Relaxed structures: Fm-3m PbTe(100) on F-43m AlP(110)

6 cells of PbTe(100) on 6 of AlP(110), with [011] along [1-1-1]; the film is strained by +2.8% and −3.1% in the plane and +0.2% along its normal. The learned potential PET-MAD placed the film on the substrate, for up to three pairs of terminations. DFT then relaxed up to 6 Å on each side of the interface, with the rest of the substrate held and the rest of the film rigid, and the same atoms of each slab alone.

The interface (60 Al, 60 P, 42 Pb and 42 Te atoms), relaxed in r2SCAN+rVV10:
204
Lattice="7.7267 5.4636 0 -7.7267 10.9272 0 0 0 53.76" pbc="T T F"
P -0.005 1.223 7.046
P -3.868 6.686 7.046
P -0.005 6.686 7.046
P 3.858 6.686 7.046
P -3.868 12.15 7.046
P -0.005 12.15 7.046
Al 1.927 2.326 7.654
Al -1.936 7.79 7.654
Al 1.927 7.79 7.654
Al 5.791 7.79 7.654
Al -1.936 13.253 7.654
Al 1.927 13.253 7.654
Al -0.001 0.003 9.068
Al -3.864 5.466 9.068
Al -0.001 5.466 9.068
Al 3.862 5.466 9.068
Al -3.864 10.93 9.068
Al -0.001 10.93 9.068
P -1.934 4.099 9.163
P 1.93 4.099 9.163
P 5.793 4.099 9.163
P -5.797 9.562 9.163
P -1.934 9.562 9.163
P 1.93 9.562 9.163
P 0 1.342 11.061
Al 1.933 2.717 11.1
P -3.863 6.806 11.061
P 0 6.806 11.061
P 3.863 6.806 11.061
Al -1.93 8.181 11.1
Al 1.933 8.181 11.1
Al 5.796 8.181 11.1
P -3.863 12.269 11.061
P 0 12.269 11.061
Al -1.93 13.644 11.1
Al 1.933 13.644 11.1
Al 0 0 13.008
P -1.932 4.098 13.008
P 1.932 4.098 13.008
P 5.795 4.098 13.008
Al -3.863 5.464 13.008
Al 0 5.464 13.008
Al 3.863 5.464 13.008
P -5.795 9.561 13.008
P -1.932 9.561 13.008
P 1.932 9.561 13.008
Al -3.863 10.927 13.008
Al 0 10.927 13.008
P 0 1.366 14.94
Al -1.932 2.732 14.94
Al 1.932 2.732 14.94
P -3.863 6.83 14.94
P 0 6.83 14.94
P 3.863 6.83 14.94
Al -5.795 8.195 14.94
Al -1.932 8.195 14.94
Al 1.932 8.195 14.94
P -3.863 12.293 14.94
P 0 12.293 14.94
Al -1.932 13.659 14.94
Al 0 0 16.871
P -1.932 4.098 16.871
P 1.932 4.098 16.871
P 5.795 4.098 16.871
Al -3.863 5.464 16.871
Al 0 5.464 16.871
Al 3.863 5.464 16.871
P -5.795 9.561 16.871
P -1.932 9.561 16.871
P 1.932 9.561 16.871
Al -3.863 10.927 16.871
Al 0 10.927 16.871
P 0 1.366 18.803
Al -1.932 2.732 18.803
Al 1.932 2.732 18.803
P -3.863 6.83 18.803
P 0 6.83 18.803
P 3.863 6.83 18.803
Al -5.795 8.195 18.803
Al -1.932 8.195 18.803
Al 1.932 8.195 18.803
P -3.863 12.293 18.803
P 0 12.293 18.803
Al -1.932 13.659 18.803
Al -3.841 5.442 20.712
Al 0.018 5.451 20.712
P -5.817 9.561 20.733
P -1.963 9.589 20.689
P 1.944 9.574 20.721
Al -3.897 10.94 20.746
Al -0.012 10.908 20.716
P -1.905 4.079 20.753
P 1.942 4.082 20.767
Al 3.874 5.468 20.752
Al 7.712 5.472 20.769
P -1.938 15.008 20.766
P 0.024 6.936 22.538
P -3.859 6.834 22.607
Al -1.95 8.207 22.585
P -0.038 12.254 22.647
Al 1.895 13.582 22.61
Al 1.913 2.704 22.709
Al -1.884 2.751 22.727
P 3.896 6.876 22.672
Al 1.972 8.245 22.673
P -3.906 12.265 22.724
Al -1.963 13.617 22.703
P -0.004 1.325 22.77
P 1.935 4.315 24.491
Al -3.827 5.481 24.515
Al -0.024 5.657 24.456
P -1.957 9.493 24.504
Al -3.935 10.73 24.532
Al -0.053 10.839 24.526
P -1.855 4.205 24.594
Al 3.998 5.535 24.6
P -5.842 9.357 24.566
P 1.971 9.601 24.602
P -1.968 14.92 24.658
Al 0.01 16.236 24.659
Te 1.584 3.533 26.838
Te 0.102 6.757 26.84
Te -3.834 6.434 27.011
Te 4.427 6.673 26.95
Te -0.305 11.823 27
Te -4.154 11.427 27.071
Pb -5.968 8.502 27.198
Pb 2.257 8.803 27.213
Pb -1.988 8.902 27.193
Pb -2.498 14.008 27.24
Pb 0.479 0.849 27.3
Pb -1.517 3.923 27.303
Pb 0.025 2.17 30.463
Te -0.742 15.421 30.485
Pb 3.767 5.091 30.572
Te 0.561 5.435 30.561
Pb -2.638 5.925 30.623
Te 4.404 8.225 30.561
Pb 1.241 8.633 30.641
Te -2.029 9.092 30.586
Pb -5.2 9.631 30.63
Te 1.856 11.842 30.576
Pb -1.28 12.247 30.617
Te -4.58 12.788 30.607
Te -0.088 2.278 33.703
Te 3.776 5.01 33.703
Pb 0.556 5.465 33.703
Te -2.663 5.92 33.703
Pb 4.419 8.197 33.703
Te 1.2 8.652 33.703
Pb -2.019 9.107 33.703
Te -5.239 9.563 33.703
Pb 1.844 11.839 33.703
Te -1.376 12.294 33.703
Pb -4.595 12.75 33.703
Pb -0.732 15.482 33.703
Pb -0.088 2.278 36.964
Pb 3.776 5.01 36.964
Te 0.556 5.465 36.964
Pb -2.663 5.92 36.964
Te 4.419 8.197 36.964
Pb 1.2 8.652 36.964
Te -2.019 9.107 36.964
Pb -5.239 9.563 36.964
Te 1.844 11.839 36.964
Pb -1.376 12.294 36.964
Te -4.595 12.75 36.964
Te -0.732 15.482 36.964
Te -0.088 2.278 40.224
Te 3.776 5.01 40.224
Pb 0.556 5.465 40.224
Te -2.663 5.92 40.224
Pb 4.419 8.197 40.224
Te 1.2 8.652 40.224
Pb -2.019 9.107 40.224
Te -5.239 9.563 40.224
Pb 1.844 11.839 40.224
Te -1.376 12.294 40.224
Pb -4.595 12.75 40.224
Pb -0.732 15.482 40.224
Te 0.56 5.459 43.514
Te 4.424 8.191 43.514
Te -2.015 9.101 43.514
Te 1.848 11.833 43.514
Te -4.591 12.744 43.514
Te -0.727 15.476 43.514
Pb -0.079 2.277 43.611
Pb 3.784 5.008 43.611
Pb -2.655 5.919 43.611
Pb 1.209 8.651 43.611
Pb -5.23 9.561 43.611
Pb -1.367 12.293 43.611
Pb 0.56 5.471 46.583
Pb 4.424 8.202 46.583
Pb -2.015 9.113 46.583
Pb 1.848 11.845 46.583
Pb -4.591 12.755 46.583
Pb -0.727 15.487 46.583
Te -0.088 2.277 46.734
Te 3.776 5.009 46.734
Te -2.663 5.92 46.734
Te 1.2 8.652 46.734
Te -5.239 9.562 46.734
Te -1.375 12.294 46.734

The strained slab of Fm-3m PbTe(100) alone (42 Pb and 42 Te atoms), relaxed in r2SCAN+rVV10:
84
Lattice="7.7267 5.4636 0 -7.7267 10.9272 0 0 0 33.6" pbc="T T F"
Te -0.066 2.307 7.055
Te 3.797 5.04 7.054
Te -2.641 5.95 7.054
Te 1.222 8.682 7.053
Te -5.218 9.592 7.053
Te -1.353 12.324 7.053
Pb 0.487 5.432 7.208
Pb 4.351 8.165 7.209
Pb -2.088 9.076 7.209
Pb 1.775 11.806 7.208
Pb -4.664 12.717 7.21
Pb -0.801 15.45 7.208
Pb -0.089 2.288 10.171
Pb 3.773 5.02 10.171
Pb -2.666 5.93 10.171
Pb 1.198 8.662 10.17
Pb -5.241 9.571 10.17
Pb -1.376 12.304 10.17
Te 0.571 5.489 10.264
Te 4.436 8.22 10.264
Te -2.004 9.13 10.264
Te 1.859 11.861 10.264
Te -4.578 12.772 10.264
Te -0.716 15.505 10.264
Te -0.098 2.287 13.539
Te 3.765 5.019 13.539
Pb 0.546 5.474 13.539
Te -2.674 5.929 13.539
Pb 4.409 8.206 13.539
Te 1.19 8.661 13.539
Pb -2.03 9.117 13.539
Te -5.249 9.572 13.539
Pb 1.834 11.848 13.539
Te -1.386 12.304 13.539
Pb -4.605 12.759 13.539
Pb -0.742 15.491 13.539
Pb -0.098 2.287 16.799
Pb 3.765 5.019 16.799
Te 0.546 5.474 16.799
Pb -2.674 5.929 16.799
Te 4.409 8.206 16.799
Pb 1.19 8.661 16.799
Te -2.03 9.117 16.799
Pb -5.249 9.572 16.799
Te 1.834 11.848 16.799
Pb -1.386 12.304 16.799
Te -4.605 12.759 16.799
Te -0.742 15.491 16.799
Te -0.098 2.287 20.06
Te 3.765 5.019 20.06
Pb 0.546 5.474 20.06
Te -2.674 5.929 20.06
Pb 4.409 8.206 20.06
Te 1.19 8.661 20.06
Pb -2.03 9.117 20.06
Te -5.249 9.572 20.06
Pb 1.834 11.848 20.06
Te -1.386 12.304 20.06
Pb -4.605 12.759 20.06
Pb -0.742 15.491 20.06
Te 0.55 5.468 23.349
Te 4.414 8.2 23.349
Te -2.025 9.111 23.349
Te 1.838 11.842 23.349
Te -4.601 12.753 23.349
Te -0.738 15.485 23.349
Pb -0.089 2.286 23.446
Pb 3.774 5.018 23.446
Pb -2.665 5.928 23.446
Pb 1.198 8.66 23.446
Pb -5.24 9.571 23.446
Pb -1.377 12.302 23.446
Pb 0.55 5.48 26.418
Pb 4.413 8.212 26.418
Pb -2.025 9.122 26.418
Pb 1.838 11.854 26.418
Pb -4.601 12.765 26.418
Pb -0.738 15.496 26.418
Te -0.098 2.287 26.569
Te 3.766 5.018 26.569
Te -2.673 5.929 26.569
Te 1.19 8.661 26.569
Te -5.249 9.571 26.569
Te -1.386 12.303 26.569
